Relaxed structures from a DFT study of a free-standing 1.21 nm diameter [100] nanowire of NiSi2 (Fm-3m); 48 atoms per repeat

They can include metastable forms, forms that only their symmetry keeps from distorting, and reference structures, such as a clean host or a free molecule. Many lattices were held, and may come from another functional.

A wire (16 Ni and 32 Si atoms), relaxed in PBEsol:
48
Lattice="5.3831 0 0 0 22.1 0 0 -11.05 19.1392" pbc="T F F"
Si 1.469 6.34 4.811
Si 3.914 6.34 4.811
Ni 0 4.444 4.863
Ni 0 8.026 4.936
Si 1.461 2.647 4.976
Si 3.923 2.647 4.976
Si 1.461 0.932 6.691
Si 3.922 0.932 6.691
Si 1.307 4.651 6.708
Si 4.076 4.651 6.708
Si 1.346 8.427 6.668
Si 4.037 8.427 6.668
Ni 2.692 6.486 6.847
Ni 2.692 2.941 6.986
Ni 2.692 10.16 7.068
Ni 0 0.818 8.487
Ni 0 4.557 8.602
Ni 0 8.248 8.608
Si 1.307 2.663 8.696
Si 4.076 2.663 8.696
Si 1.346 6.444 8.651
Si 4.037 6.444 8.651
Si 1.223 10.284 8.754
Si 4.16 10.284 8.754
Si 1.468 0.766 10.385
Si 3.915 0.766 10.385
Si 1.384 8.387 10.444
Si 3.999 8.387 10.444
Ni 2.692 2.802 10.531
Si 1.346 4.606 10.489
Si 4.037 4.606 10.489
Ni 2.692 6.493 10.537
Ni 2.692 10.232 10.652
Ni 0 0.89 12.071
Ni 0 8.108 12.153
Ni 0 4.564 12.292
Si 1.384 6.399 12.431
Si 3.999 6.399 12.431
Si 1.231 10.118 12.448
Si 4.152 10.118 12.448
Si 1.345 2.623 12.471
Si 4.038 2.623 12.471
Ni 2.692 3.024 14.204
Si 1.231 8.403 14.163
Si 4.152 8.403 14.163
Si 1.223 4.71 14.328
Si 4.16 4.71 14.328
Ni 2.692 6.606 14.276

A wire (16 Ni and 32 Si atoms), relaxed in r2SCAN:
48
Lattice="5.3831 0 0 0 22.1 0 0 -11.05 19.1392" pbc="T F F"
Si 1.476 6.348 4.829
Si 3.907 6.348 4.829
Ni 0 4.44 4.869
Ni 0 8.026 4.928
Si 1.472 2.644 4.98
Si 3.912 2.644 4.98
Si 1.471 0.935 6.688
Si 3.912 0.935 6.688
Si 1.309 4.648 6.71
Si 4.074 4.648 6.71
Si 1.346 8.433 6.66
Si 4.037 8.433 6.66
Ni 2.692 6.483 6.855
Ni 2.692 2.941 6.987
Ni 2.692 10.166 7.066
Ni 0 0.823 8.484
Ni 0 4.553 8.599
Ni 0 8.24 8.61
Si 1.309 2.664 8.694
Si 4.074 2.664 8.694
Si 1.345 6.438 8.657
Si 4.038 6.438 8.657
Si 1.217 10.266 8.746
Si 4.167 10.266 8.746
Si 1.475 0.784 10.393
Si 3.908 0.784 10.393
Si 1.383 8.386 10.445
Si 4.001 8.386 10.445
Ni 2.692 2.81 10.529
Si 1.346 4.612 10.482
Si 4.037 4.612 10.482
Ni 2.692 6.497 10.54
Ni 2.692 10.227 10.655
Ni 0 0.884 12.073
Ni 0 8.109 12.152
Ni 0 4.567 12.284
Si 1.383 6.402 12.429
Si 4 6.402 12.429
Si 1.345 2.617 12.479
Si 4.038 2.617 12.479
Si 1.22 10.115 12.451
Si 4.163 10.115 12.451
Ni 2.692 3.024 14.211
Si 1.22 8.406 14.159
Si 4.163 8.406 14.159
Si 1.216 4.702 14.31
Si 4.167 4.702 14.31
Ni 2.692 6.61 14.27
